Relaxed structures from a DFT study of the reaction Si2H6(g) → SiH3* + SiH3* (dissociative adsorption) at the two atoms of one dimer (bare Ge and bare Ge) on otherwise Cl-covered Ge(001)-2×1

They can include metastable forms and reference structures, such as a clean host or a free molecule. Learned potentials proposed many of the starting structures, and made any amorphous part.

A slab (Cl14Ge112H38Si2), relaxed in r2SCAN+rVV10 with the first 64 atoms held:
166
Lattice="16.001 0 0 0 16.001 0 0 0 27.5" pbc="T T F"
H 2 0.829 6
H 6 0.829 6
H 10.001 0.829 6
H 14.001 0.829 6
H 2 3.171 6
H 6 3.171 6
H 10.001 3.171 6
H 14.001 3.171 6
H 2 4.829 6
H 6 4.829 6
H 10.001 4.829 6
H 14.001 4.829 6
H 2 7.171 6
H 6 7.171 6
H 10.001 7.171 6
H 14.001 7.171 6
H 2 8.83 6
H 6 8.83 6
H 10.001 8.83 6
H 14.001 8.83 6
H 2 11.172 6
H 6 11.172 6
H 10.001 11.172 6
H 14.001 11.172 6
H 2 12.83 6
H 6 12.83 6
H 10.001 12.83 6
H 14.001 12.83 6
H 2 15.172 6
H 6 15.172 6
H 10.001 15.172 6
H 14.001 15.172 6
Ge 2 2 7
Ge 6 2 7
Ge 10.001 2 7
Ge 14.001 2 7
Ge 2 6 7
Ge 6 6 7
Ge 10.001 6 7
Ge 14.001 6 7
Ge 2 10.001 7
Ge 6 10.001 7
Ge 10.001 10.001 7
Ge 14.001 10.001 7
Ge 2 14.001 7
Ge 6 14.001 7
Ge 10.001 14.001 7
Ge 14.001 14.001 7
Ge 0 2 8.414
Ge 4 2 8.414
Ge 8.001 2 8.414
Ge 12.001 2 8.414
Ge 0 6 8.414
Ge 4 6 8.414
Ge 8.001 6 8.414
Ge 12.001 6 8.414
Ge 0 10.001 8.414
Ge 4 10.001 8.414
Ge 8.001 10.001 8.414
Ge 12.001 10.001 8.414
Ge 0 14.001 8.414
Ge 4 14.001 8.414
Ge 8.001 14.001 8.414
Ge 12.001 14.001 8.414
Ge 4.03 0 9.826
Ge 7.977 0 9.825
Ge 12.024 -0.001 9.827
Ge 15.972 0 9.824
Ge 4.03 4.001 9.825
Ge 7.98 4.001 9.827
Ge 12.025 3.998 9.822
Ge 15.963 4.003 9.828
Ge 4.024 8 9.818
Ge 7.98 8 9.814
Ge 12.036 7.999 9.816
Ge 15.965 8 9.82
Ge 4.03 12.001 9.823
Ge 7.981 12.001 9.825
Ge 12.03 12.004 9.819
Ge 15.964 11.999 9.827
Ge 1.994 8 11.149
Ge 10.008 7.996 11.141
Ge 2 0.001 11.161
Ge 9.999 -0.001 11.174
Ge 1.998 3.998 11.157
Ge 10.005 4.002 11.17
Ge 1.998 12.005 11.154
Ge 10.011 12.003 11.162
Ge 6.004 0.001 11.313
Ge 14 -0.001 11.311
Ge 6.005 4.002 11.312
Ge 13.988 4.011 11.32
Ge 6.001 7.999 11.288
Ge 14.002 8 11.314
Ge 6.005 12.002 11.308
Ge 13.99 11.99 11.319
Ge 1.999 2.002 12.539
Ge 10.002 2.002 12.548
Ge 1.991 6.003 12.53
Ge 10.036 6.012 12.531
Ge 1.989 10 12.525
Ge 10.053 9.99 12.51
Ge 1.999 14 12.538
Ge 10.001 13.995 12.55
Ge 6.019 9.988 12.746
Ge 6.011 2.002 12.772
Ge 13.992 2.001 12.764
Ge 6.019 6.015 12.757
Ge 13.94 6.009 12.783
Ge 13.942 9.992 12.783
Ge 6.01 13.999 12.77
Ge 13.991 13.998 12.765
Ge 8.133 9.97 14.014
Ge 0.083 1.999 14.077
Ge 3.916 1.999 14.078
Ge 8.093 2.011 14.101
Ge 11.913 2.014 14.093
Ge 0.059 5.986 14.053
Ge 3.919 5.991 14.066
Ge 8.117 6.033 14.056
Ge 11.877 6.176 14.148
Ge 11.879 9.825 14.144
Ge 0.061 10.014 14.052
Ge 3.917 10.013 14.055
Ge 0.083 14.001 14.077
Ge 3.916 14.004 14.076
Ge 8.089 13.99 14.104
Ge 11.912 13.985 14.096
Ge 8.963 8.012 15.239
Ge 0.737 0 15.333
Ge 3.258 0.001 15.334
Ge 8.749 0 15.344
Ge 11.273 0 15.341
Ge 0.732 4.004 15.329
Ge 3.254 4.001 15.327
Ge 8.779 4.035 15.307
Ge 11.303 4.071 15.284
Ge 0.672 8 15.296
Ge 3.185 8.005 15.252
Ge 11.298 11.927 15.284
Ge 0.734 11.996 15.329
Ge 3.256 12 15.322
Ge 8.774 11.952 15.289
Ge 11.484 8.003 15.867
H 6.075 9.029 15.968
H 6.23 6.633 16.611
H 8.084 8.055 16.693
Si 6.417 8.042 17.014
Cl 4.016 4.054 17.348
Cl 8.051 4.128 17.35
Cl 11.987 4.056 17.337
Cl 15.99 8.002 17.343
Cl 8.004 11.755 17.318
Cl 4.025 11.939 17.342
Cl 11.972 11.936 17.34
Cl 0.007 -0.001 17.358
Cl 12 -0.001 17.368
Cl 0.012 4.016 17.359
Cl 3.829 8.017 17.409
Cl 0.016 11.984 17.359
Cl 3.998 15.999 17.357
Cl 8.015 15.988 17.371
Si 6.675 8.707 19.247
H 5.972 10 19.4
H 8.119 8.829 19.549
H 6.043 7.655 20.076

A slab (Cl14Ge112H38Si2), relaxed in r2SCAN+rVV10 with the first 64 atoms held:
166
Lattice="16.001 0 0 0 16.001 0 0 0 27.5" pbc="T T F"
H 2 0.829 6
H 6 0.829 6
H 10.001 0.829 6
H 14.001 0.829 6
H 2 3.171 6
H 6 3.171 6
H 10.001 3.171 6
H 14.001 3.171 6
H 2 4.829 6
H 6 4.829 6
H 10.001 4.829 6
H 14.001 4.829 6
H 2 7.171 6
H 6 7.171 6
H 10.001 7.171 6
H 14.001 7.171 6
H 2 8.83 6
H 6 8.83 6
H 10.001 8.83 6
H 14.001 8.83 6
H 2 11.172 6
H 6 11.172 6
H 10.001 11.172 6
H 14.001 11.172 6
H 2 12.83 6
H 6 12.83 6
H 10.001 12.83 6
H 14.001 12.83 6
H 2 15.172 6
H 6 15.172 6
H 10.001 15.172 6
H 14.001 15.172 6
Ge 2 2 7
Ge 6 2 7
Ge 10.001 2 7
Ge 14.001 2 7
Ge 2 6 7
Ge 6 6 7
Ge 10.001 6 7
Ge 14.001 6 7
Ge 2 10.001 7
Ge 6 10.001 7
Ge 10.001 10.001 7
Ge 14.001 10.001 7
Ge 2 14.001 7
Ge 6 14.001 7
Ge 10.001 14.001 7
Ge 14.001 14.001 7
Ge 0 2 8.414
Ge 4 2 8.414
Ge 8.001 2 8.414
Ge 12.001 2 8.414
Ge 0 6 8.414
Ge 4 6 8.414
Ge 8.001 6 8.414
Ge 12.001 6 8.414
Ge 0 10.001 8.414
Ge 4 10.001 8.414
Ge 8.001 10.001 8.414
Ge 12.001 10.001 8.414
Ge 0 14.001 8.414
Ge 4 14.001 8.414
Ge 8.001 14.001 8.414
Ge 12.001 14.001 8.414
Ge 4.031 0 9.824
Ge 7.978 0 9.825
Ge 12.029 0 9.824
Ge 15.975 0 9.821
Ge 4.027 4 9.823
Ge 7.978 4.001 9.825
Ge 12.027 4 9.824
Ge 15.964 4.002 9.826
Ge 4.023 8 9.819
Ge 7.976 8.001 9.815
Ge 12.034 8 9.82
Ge 15.968 8.001 9.819
Ge 4.027 12 9.823
Ge 7.978 12.001 9.825
Ge 12.027 12.001 9.824
Ge 15.964 11.999 9.826
Ge 10.001 8 11.146
Ge 2.001 0 11.159
Ge 10.004 0 11.168
Ge 1.996 3.999 11.155
Ge 10.003 4 11.169
Ge 1.995 8.001 11.153
Ge 1.996 12.003 11.155
Ge 10.003 12 11.168
Ge 6.005 0 11.312
Ge 14.004 0 11.308
Ge 6.004 3.999 11.308
Ge 13.992 4.013 11.322
Ge 6.001 8.001 11.294
Ge 14.005 8 11.312
Ge 6.004 12.002 11.308
Ge 13.992 11.988 11.321
Ge 2.001 2.001 12.535
Ge 10.007 2 12.546
Ge 1.992 6 12.528
Ge 10.033 6.012 12.533
Ge 1.992 10.001 12.528
Ge 10.033 9.988 12.532
Ge 2 14.001 12.535
Ge 10.007 14 12.547
Ge 6.007 2.001 12.77
Ge 13.999 2 12.762
Ge 6.001 6.009 12.754
Ge 13.958 6.013 12.785
Ge 6 9.992 12.754
Ge 13.958 9.988 12.784
Ge 6.006 14 12.77
Ge 13.999 14 12.762
Ge 0.088 2.001 14.077
Ge 3.913 2 14.077
Ge 8.093 2.004 14.092
Ge 11.921 2.011 14.09
Ge 0.073 5.999 14.064
Ge 3.908 6 14.065
Ge 8.097 6.006 14.059
Ge 11.886 6.168 14.137
Ge 11.886 9.834 14.136
Ge 0.073 10.002 14.063
Ge 3.908 10.003 14.065
Ge 8.097 9.995 14.056
Ge 0.088 14 14.076
Ge 3.913 14.001 14.077
Ge 8.093 13.997 14.092
Ge 11.921 13.99 14.091
Ge 9.004 8.001 15.161
Ge 0.739 -0.001 15.33
Ge 3.26 0 15.332
Ge 8.75 0 15.342
Ge 11.274 0 15.341
Ge 0.737 4.006 15.327
Ge 3.26 4.003 15.325
Ge 8.793 4.016 15.304
Ge 11.313 4.068 15.28
Ge 0.726 8 15.314
Ge 3.247 8.001 15.309
Ge 11.311 11.933 15.281
Ge 0.736 11.994 15.327
Ge 3.259 11.999 15.326
Ge 8.791 11.983 15.303
Ge 11.498 8.002 15.841
H 7.99 8.01 16.678
Cl 4.015 4.021 17.345
Cl 11.984 4.073 17.339
Cl 4.009 8.004 17.337
Cl 15.974 8 17.336
Cl 8.075 11.887 17.348
Cl 11.98 11.925 17.34
Cl 4.011 11.984 17.347
Cl 0.004 -0.001 17.353
Cl 3.998 0.001 17.355
Cl 8.013 -0.001 17.367
Cl 11.999 0.001 17.369
Cl 0.012 4.005 17.355
Cl 8.082 4.103 17.352
Cl 0.011 11.995 17.355
Si 7.698 7.977 18.22
H 6.866 6.761 18.342
H 6.904 9.211 18.398
H 10.497 6.706 18.916
H 10.513 9.154 18.999
Si 9.757 7.922 19.325
H 9.444 7.876 20.775

A slab (Cl14Ge112H38Si2), relaxed in r2SCAN+rVV10 with the first 64 atoms held:
166
Lattice="16.001 0 0 0 16.001 0 0 0 27.5" pbc="T T F"
H 2 0.829 6
H 6 0.829 6
H 10.001 0.829 6
H 14.001 0.829 6
H 2 3.171 6
H 6 3.171 6
H 10.001 3.171 6
H 14.001 3.171 6
H 2 4.829 6
H 6 4.829 6
H 10.001 4.829 6
H 14.001 4.829 6
H 2 7.171 6
H 6 7.171 6
H 10.001 7.171 6
H 14.001 7.171 6
H 2 8.83 6
H 6 8.83 6
H 10.001 8.83 6
H 14.001 8.83 6
H 2 11.172 6
H 6 11.172 6
H 10.001 11.172 6
H 14.001 11.172 6
H 2 12.83 6
H 6 12.83 6
H 10.001 12.83 6
H 14.001 12.83 6
H 2 15.172 6
H 6 15.172 6
H 10.001 15.172 6
H 14.001 15.172 6
Ge 2 2 7
Ge 6 2 7
Ge 10.001 2 7
Ge 14.001 2 7
Ge 2 6 7
Ge 6 6 7
Ge 10.001 6 7
Ge 14.001 6 7
Ge 2 10.001 7
Ge 6 10.001 7
Ge 10.001 10.001 7
Ge 14.001 10.001 7
Ge 2 14.001 7
Ge 6 14.001 7
Ge 10.001 14.001 7
Ge 14.001 14.001 7
Ge 0 2 8.414
Ge 4 2 8.414
Ge 8.001 2 8.414
Ge 12.001 2 8.414
Ge 0 6 8.414
Ge 4 6 8.414
Ge 8.001 6 8.414
Ge 12.001 6 8.414
Ge 0 10.001 8.414
Ge 4 10.001 8.414
Ge 8.001 10.001 8.414
Ge 12.001 10.001 8.414
Ge 0 14.001 8.414
Ge 4 14.001 8.414
Ge 8.001 14.001 8.414
Ge 12.001 14.001 8.414
Ge 4.029 0 9.823
Ge 7.978 0.001 9.824
Ge 12.032 0.001 9.821
Ge 15.975 0 9.822
Ge 4.027 4 9.822
Ge 7.978 4.001 9.824
Ge 12.031 3.998 9.819
Ge 15.966 4.002 9.826
Ge 4.024 8.002 9.821
Ge 7.977 8.002 9.818
Ge 12.031 8.004 9.823
Ge 15.966 8.001 9.821
Ge 4.028 11.999 9.825
Ge 7.977 11.999 9.828
Ge 12.023 11.999 9.827
Ge 15.964 11.998 9.828
Ge 10.007 0.006 11.161
Ge 1.998 3.996 11.156
Ge 10.009 4.001 11.159
Ge 1.995 7.999 11.154
Ge 9.999 8.012 11.155
Ge 1.997 12 11.157
Ge 10 11.995 11.178
Ge 2.001 15.998 11.16
Ge 6.003 0.001 11.308
Ge 14.004 0 11.308
Ge 6.002 3.999 11.306
Ge 13.993 4.011 11.319
Ge 6.001 8.004 11.297
Ge 14.002 8.001 11.313
Ge 6.004 11.997 11.314
Ge 13.989 11.987 11.322
Ge 1.999 1.998 12.535
Ge 10.007 2.005 12.54
Ge 1.994 5.998 12.529
Ge 10.046 6.01 12.518
Ge 1.99 9.998 12.532
Ge 2 13.998 12.537
Ge 10.013 14.008 12.535
Ge 10.015 9.991 12.564
Ge 5.996 6.01 12.75
Ge 6.004 2.001 12.766
Ge 13.996 2 12.761
Ge 13.954 6.009 12.78
Ge 6.002 9.989 12.771
Ge 13.948 9.989 12.787
Ge 6.004 14.001 12.765
Ge 13.998 14 12.762
Ge 8.108 6 14.021
Ge 0.085 1.998 14.076
Ge 3.912 1.996 14.077
Ge 8.092 2.005 14.083
Ge 11.917 2.011 14.089
Ge 0.069 5.993 14.056
Ge 3.908 5.998 14.072
Ge 11.887 6.166 14.137
Ge 0.066 10.003 14.061
Ge 3.905 9.997 14.075
Ge 8.084 9.99 14.114
Ge 0.086 13.998 14.078
Ge 3.914 14 14.08
Ge 8.097 14.006 14.069
Ge 11.919 13.991 14.088
Ge 11.882 9.831 14.152
Ge 9.011 7.971 15.171
Ge 8.746 0.003 15.333
Ge 11.269 0.001 15.339
Ge 0.732 4.004 15.325
Ge 3.254 3.998 15.325
Ge 8.786 4.023 15.287
Ge 11.307 4.067 15.279
Ge 0.708 7.997 15.306
Ge 3.227 7.995 15.314
Ge 11.31 11.938 15.286
Ge 0.733 11.993 15.33
Ge 3.256 11.997 15.328
Ge 8.788 12.017 15.314
Ge 0.737 15.999 15.331
Ge 3.257 15.999 15.334
Ge 11.498 7.988 15.856
H 8.057 7.594 16.685
Cl 11.97 4.066 17.339
Cl 8.034 4.162 17.322
Cl 15.953 7.994 17.326
H 6.661 9.421 17.349
Cl 4.017 11.97 17.348
Cl 11.983 11.953 17.343
Cl 7.996 0.048 17.352
Cl 11.992 0.005 17.367
Cl 0.006 4.003 17.352
Cl 3.999 4.005 17.35
Cl 3.919 7.968 17.372
Cl 0.009 11.993 17.358
Cl 8.077 12.161 17.356
Cl 0.004 15.999 17.355
Cl 3.989 15.997 17.36
Si 7.66 8.489 17.91
H 8.919 9.186 18.256
H 5.917 6.023 18.887
Si 6.903 6.938 19.497
H 8.081 6.211 20.022
H 6.279 7.752 20.569

A slab (Cl14Ge112H38Si2), relaxed in r2SCAN+rVV10 with the first 64 atoms held:
166
Lattice="16.001 0 0 0 16.001 0 0 0 27.5" pbc="T T F"
H 2 0.829 6
H 6 0.829 6
H 10.001 0.829 6
H 14.001 0.829 6
H 2 3.171 6
H 6 3.171 6
H 10.001 3.171 6
H 14.001 3.171 6
H 2 4.829 6
H 6 4.829 6
H 10.001 4.829 6
H 14.001 4.829 6
H 2 7.171 6
H 6 7.171 6
H 10.001 7.171 6
H 14.001 7.171 6
H 2 8.83 6
H 6 8.83 6
H 10.001 8.83 6
H 14.001 8.83 6
H 2 11.172 6
H 6 11.172 6
H 10.001 11.172 6
H 14.001 11.172 6
H 2 12.83 6
H 6 12.83 6
H 10.001 12.83 6
H 14.001 12.83 6
H 2 15.172 6
H 6 15.172 6
H 10.001 15.172 6
H 14.001 15.172 6
Ge 2 2 7
Ge 6 2 7
Ge 10.001 2 7
Ge 14.001 2 7
Ge 2 6 7
Ge 6 6 7
Ge 10.001 6 7
Ge 14.001 6 7
Ge 2 10.001 7
Ge 6 10.001 7
Ge 10.001 10.001 7
Ge 14.001 10.001 7
Ge 2 14.001 7
Ge 6 14.001 7
Ge 10.001 14.001 7
Ge 14.001 14.001 7
Ge 0 2 8.414
Ge 4 2 8.414
Ge 8.001 2 8.414
Ge 12.001 2 8.414
Ge 0 6 8.414
Ge 4 6 8.414
Ge 8.001 6 8.414
Ge 12.001 6 8.414
Ge 0 10.001 8.414
Ge 4 10.001 8.414
Ge 8.001 10.001 8.414
Ge 12.001 10.001 8.414
Ge 0 14.001 8.414
Ge 4 14.001 8.414
Ge 8.001 14.001 8.414
Ge 12.001 14.001 8.414
Ge 4.03 0 9.826
Ge 7.977 0 9.826
Ge 12.023 0 9.828
Ge 15.971 0 9.824
Ge 4.031 4.001 9.824
Ge 7.98 4.001 9.826
Ge 12.027 3.997 9.821
Ge 15.963 4.003 9.827
Ge 4.024 8 9.818
Ge 7.98 8.001 9.814
Ge 12.036 8 9.815
Ge 15.964 8.001 9.82
Ge 4.031 12 9.824
Ge 7.981 12 9.825
Ge 12.028 12.004 9.82
Ge 15.964 11.999 9.827
Ge 1.995 8.001 11.149
Ge 10.008 8 11.141
Ge 2 0 11.16
Ge 9.998 0 11.177
Ge 1.999 3.998 11.155
Ge 10.008 4 11.167
Ge 1.999 12.004 11.155
Ge 10.009 12.001 11.166
Ge 6.005 0 11.314
Ge 13.999 0 11.312
Ge 6.005 4.001 11.31
Ge 13.988 4.01 11.319
Ge 6.001 8 11.288
Ge 14.002 8 11.313
Ge 6.006 12 11.31
Ge 13.989 11.99 11.319
Ge 1.999 2.002 12.538
Ge 1.991 6.003 12.528
Ge 10.044 6.011 12.521
Ge 1.991 9.999 12.528
Ge 10.047 9.99 12.518
Ge 1.999 14 12.538
Ge 10 2.004 12.551
Ge 10.001 13.996 12.552
Ge 6.011 2.003 12.772
Ge 13.989 2.002 12.765
Ge 6.019 6.014 12.752
Ge 13.94 6.009 12.782
Ge 6.02 9.987 12.75
Ge 13.94 9.992 12.782
Ge 6.011 13.999 12.772
Ge 13.989 13.999 12.765
Ge 8.125 6.034 14.036
Ge 8.127 9.966 14.03
Ge 0.082 1.999 14.075
Ge 3.915 1.998 14.078
Ge 8.09 2.012 14.106
Ge 11.911 2.016 14.097
Ge 0.059 5.986 14.051
Ge 3.92 5.989 14.062
Ge 11.877 6.177 14.146
Ge 11.878 9.824 14.146
Ge 0.06 10.015 14.051
Ge 3.92 10.012 14.061
Ge 0.082 14.001 14.075
Ge 3.915 14.003 14.077
Ge 8.09 13.988 14.105
Ge 11.911 13.985 14.098
Ge 8.963 8.001 15.237
Ge 0.736 0 15.331
Ge 3.256 0 15.333
Ge 8.747 -0.001 15.345
Ge 11.271 0.001 15.342
Ge 0.732 4.004 15.327
Ge 3.254 4.002 15.326
Ge 8.773 4.044 15.302
Ge 11.298 4.074 15.285
Ge 0.67 8 15.294
Ge 3.183 8.001 15.251
Ge 11.297 11.927 15.285
Ge 0.732 11.996 15.327
Ge 3.255 12 15.324
Ge 8.772 11.954 15.299
Ge 11.482 8.002 15.867
H 6.128 9.231 16.217
H 6.142 6.748 16.299
H 8.077 8.011 16.684
Si 6.41 8.016 17.009
Cl 4.018 4.059 17.346
Cl 11.975 4.062 17.341
Cl 8.029 4.199 17.338
Cl 15.993 8 17.342
Cl 8.022 11.791 17.335
Cl 4.019 11.944 17.345
Cl 11.972 11.935 17.342
Cl 0.003 0 17.355
Cl 3.994 0.001 17.357
Cl 11.996 0.001 17.37
Cl 0.007 4.013 17.354
Cl 3.828 8.011 17.408
Cl 0.01 11.986 17.356
Cl 8.013 15.999 17.373
Si 6.714 8.109 19.331
H 8.156 8.293 19.611
H 5.918 9.25 19.834
H 6.223 6.828 19.888

A slab (Cl14Ge112H38Si2), relaxed in r2SCAN+rVV10 with the first 64 atoms held:
166
Lattice="16.001 0 0 0 16.001 0 0 0 27.5" pbc="T T F"
H 2 0.829 6
H 6 0.829 6
H 10.001 0.829 6
H 14.001 0.829 6
H 2 3.171 6
H 6 3.171 6
H 10.001 3.171 6
H 14.001 3.171 6
H 2 4.829 6
H 6 4.829 6
H 10.001 4.829 6
H 14.001 4.829 6
H 2 7.171 6
H 6 7.171 6
H 10.001 7.171 6
H 14.001 7.171 6
H 2 8.83 6
H 6 8.83 6
H 10.001 8.83 6
H 14.001 8.83 6
H 2 11.172 6
H 6 11.172 6
H 10.001 11.172 6
H 14.001 11.172 6
H 2 12.83 6
H 6 12.83 6
H 10.001 12.83 6
H 14.001 12.83 6
H 2 15.172 6
H 6 15.172 6
H 10.001 15.172 6
H 14.001 15.172 6
Ge 2 2 7
Ge 6 2 7
Ge 10.001 2 7
Ge 14.001 2 7
Ge 2 6 7
Ge 6 6 7
Ge 10.001 6 7
Ge 14.001 6 7
Ge 2 10.001 7
Ge 6 10.001 7
Ge 10.001 10.001 7
Ge 14.001 10.001 7
Ge 2 14.001 7
Ge 6 14.001 7
Ge 10.001 14.001 7
Ge 14.001 14.001 7
Ge 0 2 8.414
Ge 4 2 8.414
Ge 8.001 2 8.414
Ge 12.001 2 8.414
Ge 0 6 8.414
Ge 4 6 8.414
Ge 8.001 6 8.414
Ge 12.001 6 8.414
Ge 0 10.001 8.414
Ge 4 10.001 8.414
Ge 8.001 10.001 8.414
Ge 12.001 10.001 8.414
Ge 0 14.001 8.414
Ge 4 14.001 8.414
Ge 8.001 14.001 8.414
Ge 12.001 14.001 8.414
Ge 4.03 0 9.824
Ge 7.978 0 9.825
Ge 12.028 0 9.824
Ge 15.975 0 9.822
Ge 4.027 4 9.823
Ge 7.978 4.001 9.825
Ge 12.027 4 9.824
Ge 15.964 4.002 9.826
Ge 4.024 8 9.819
Ge 7.976 8.001 9.816
Ge 12.034 8 9.82
Ge 15.968 8.001 9.819
Ge 4.027 12 9.823
Ge 7.978 12 9.825
Ge 12.027 12.001 9.824
Ge 15.964 11.999 9.826
Ge 10.001 8 11.147
Ge 2.001 0 11.16
Ge 10.003 0 11.169
Ge 1.997 3.998 11.155
Ge 10.003 4 11.168
Ge 1.995 8.001 11.153
Ge 1.997 12.003 11.155
Ge 10.003 12 11.169
Ge 6.005 0 11.312
Ge 14.004 0 11.308
Ge 6.004 3.999 11.309
Ge 13.992 4.012 11.322
Ge 6.001 8.001 11.294
Ge 14.005 8 11.312
Ge 6.004 12.002 11.309
Ge 13.992 11.988 11.322
Ge 2 2 12.535
Ge 10.006 2.001 12.547
Ge 1.992 6 12.528
Ge 10.032 6.012 12.533
Ge 1.992 10.001 12.528
Ge 10.032 9.987 12.535
Ge 2 14 12.536
Ge 10.006 14 12.547
Ge 6.006 2.002 12.77
Ge 13.999 2 12.763
Ge 6 6.009 12.755
Ge 13.957 6.013 12.784
Ge 6 9.992 12.755
Ge 13.957 9.987 12.784
Ge 6.006 14 12.77
Ge 13.998 14 12.762
Ge 0.087 2 14.077
Ge 3.913 1.999 14.077
Ge 8.092 2.004 14.093
Ge 11.92 2.011 14.091
Ge 0.072 5.998 14.063
Ge 3.908 5.999 14.065
Ge 8.097 6.006 14.058
Ge 11.885 6.167 14.137
Ge 11.885 9.834 14.137
Ge 0.072 10.002 14.063
Ge 3.908 10.002 14.066
Ge 8.095 9.994 14.06
Ge 0.087 14 14.077
Ge 3.913 14.001 14.078
Ge 8.092 13.997 14.093
Ge 11.92 13.99 14.092
Ge 9.003 8 15.163
Ge 0.738 -0.001 15.331
Ge 3.259 0 15.333
Ge 8.749 0 15.342
Ge 11.273 0 15.342
Ge 0.737 4.006 15.327
Ge 3.259 4.003 15.325
Ge 8.792 4.017 15.304
Ge 11.312 4.068 15.281
Ge 0.725 8 15.313
Ge 3.246 8.001 15.309
Ge 11.311 11.933 15.281
Ge 0.736 11.994 15.327
Ge 3.258 11.999 15.326
Ge 8.791 11.983 15.304
Ge 11.498 8.001 15.842
H 7.99 7.99 16.677
Cl 4.014 4.02 17.346
Cl 11.981 4.074 17.34
Cl 4.007 8.001 17.337
Cl 15.971 7.999 17.334
Cl 11.98 11.927 17.341
Cl 4.011 11.983 17.347
Cl 0.004 -0.001 17.354
Cl 3.995 0 17.356
Cl 8.012 0 17.367
Cl 11.999 0.001 17.369
Cl 0.009 4.004 17.354
Cl 8.08 4.11 17.351
Cl 8.079 11.894 17.351
Cl 0.01 11.995 17.355
Si 7.697 7.99 18.218
H 6.871 6.772 18.365
H 6.895 9.224 18.37
H 10.497 6.747 18.949
H 10.507 9.196 18.979
Si 9.753 7.97 19.329
H 9.434 7.953 20.779

A slab (Cl14Ge112H38Si2), relaxed in r2SCAN+rVV10 with the first 64 atoms held:
166
Lattice="16.001 0 0 0 16.001 0 0 0 27.5" pbc="T T F"
H 2 0.829 6
H 6 0.829 6
H 10.001 0.829 6
H 14.001 0.829 6
H 2 3.171 6
H 6 3.171 6
H 10.001 3.171 6
H 14.001 3.171 6
H 2 4.829 6
H 6 4.829 6
H 10.001 4.829 6
H 14.001 4.829 6
H 2 7.171 6
H 6 7.171 6
H 10.001 7.171 6
H 14.001 7.171 6
H 2 8.83 6
H 6 8.83 6
H 10.001 8.83 6
H 14.001 8.83 6
H 2 11.172 6
H 6 11.172 6
H 10.001 11.172 6
H 14.001 11.172 6
H 2 12.83 6
H 6 12.83 6
H 10.001 12.83 6
H 14.001 12.83 6
H 2 15.172 6
H 6 15.172 6
H 10.001 15.172 6
H 14.001 15.172 6
Ge 2 2 7
Ge 6 2 7
Ge 10.001 2 7
Ge 14.001 2 7
Ge 2 6 7
Ge 6 6 7
Ge 10.001 6 7
Ge 14.001 6 7
Ge 2 10.001 7
Ge 6 10.001 7
Ge 10.001 10.001 7
Ge 14.001 10.001 7
Ge 2 14.001 7
Ge 6 14.001 7
Ge 10.001 14.001 7
Ge 14.001 14.001 7
Ge 0 2 8.414
Ge 4 2 8.414
Ge 8.001 2 8.414
Ge 12.001 2 8.414
Ge 0 6 8.414
Ge 4 6 8.414
Ge 8.001 6 8.414
Ge 12.001 6 8.414
Ge 0 10.001 8.414
Ge 4 10.001 8.414
Ge 8.001 10.001 8.414
Ge 12.001 10.001 8.414
Ge 0 14.001 8.414
Ge 4 14.001 8.414
Ge 8.001 14.001 8.414
Ge 12.001 14.001 8.414
Ge 4.026 0 9.821
Ge 7.972 -0.001 9.823
Ge 12.024 -0.001 9.824
Ge 15.971 0 9.825
Ge 4.036 4.002 9.827
Ge 7.976 4.001 9.826
Ge 12.023 4.001 9.827
Ge 15.973 4.001 9.824
Ge 4.033 8 9.82
Ge 7.968 7.999 9.821
Ge 12.023 7.999 9.818
Ge 15.976 8 9.82
Ge 4.036 11.999 9.826
Ge 7.973 12.003 9.822
Ge 12.023 12 9.825
Ge 15.973 12.001 9.822
Ge 1.999 0.001 11.16
Ge 2.002 4 11.156
Ge 10 4.004 11.174
Ge 2.004 8.002 11.153
Ge 9.999 7.994 11.152
Ge 2.003 12.004 11.155
Ge 9.996 12.001 11.164
Ge 9.998 15.996 11.165
Ge 5.997 -0.001 11.307
Ge 13.996 0 11.312
Ge 6.01 4.013 11.321
Ge 13.997 4.001 11.312
Ge 5.996 8 11.312
Ge 13.999 7.998 11.296
Ge 6.009 11.989 11.319
Ge 13.998 12.002 11.308
Ge 1.999 2.002 12.536
Ge 9.995 1.996 12.539
Ge 2.006 6.002 12.529
Ge 2.006 10.003 12.527
Ge 9.961 9.989 12.525
Ge 2.001 14.002 12.535
Ge 9.996 13.997 12.546
Ge 9.974 6.011 12.552
Ge 6 2 12.759
Ge 13.994 2.001 12.77
Ge 6.046 6.013 12.785
Ge 13.999 6.01 12.764
Ge 6.044 9.99 12.781
Ge 14.003 9.991 12.753
Ge 6.003 14 12.762
Ge 13.995 13.999 12.77
Ge 11.898 9.998 14.039
Ge 0.086 2 14.078
Ge 3.912 2.001 14.078
Ge 8.08 2.006 14.08
Ge 11.904 2 14.088
Ge 0.093 6.003 14.073
Ge 3.928 5.997 14.058
Ge 11.909 6.008 14.088
Ge 8.112 6.168 14.148
Ge 8.114 9.837 14.136
Ge 0.093 10.002 14.069
Ge 3.929 10.006 14.056
Ge 0.087 14.002 14.076
Ge 3.913 14.001 14.077
Ge 8.082 13.988 14.09
Ge 11.909 13.995 14.094
Ge 10.991 8.016 15.165
Ge 0.74 0 15.331
Ge 3.26 0 15.332
Ge 8.725 -0.001 15.338
Ge 0.741 4.003 15.327
Ge 3.263 4.008 15.327
Ge 11.201 4.005 15.311
Ge 8.679 4.058 15.277
Ge 0.767 8.005 15.314
Ge 3.287 8.002 15.305
Ge 8.693 11.933 15.282
Ge 0.743 12 15.327
Ge 3.265 11.995 15.326
Ge 11.214 11.977 15.302
Ge 11.249 15.999 15.342
Ge 8.499 8.009 15.848
H 11.959 8.19 16.69
Cl 7.98 4.015 17.326
Cl 15.984 4.025 17.347
Cl 4.059 8.002 17.32
Cl 11.949 11.845 17.338
Cl 8.024 11.923 17.34
Cl 15.993 11.991 17.348
Cl 3.991 0.002 17.357
Cl 15.998 0.003 17.352
Cl 3.987 4.009 17.356
Cl 11.901 4.012 17.366
Cl 0.044 8.034 17.356
Cl 3.996 11.994 17.351
Cl 7.998 15.997 17.364
Cl 11.982 15.989 17.368
H 13.28 6.669 17.95
Si 12.351 7.799 18.159
H 9.626 6.258 18.567
H 13.059 9.026 18.588
Si 10.365 7.314 19.294
H 9.568 8.558 19.395
H 10.762 6.841 20.643
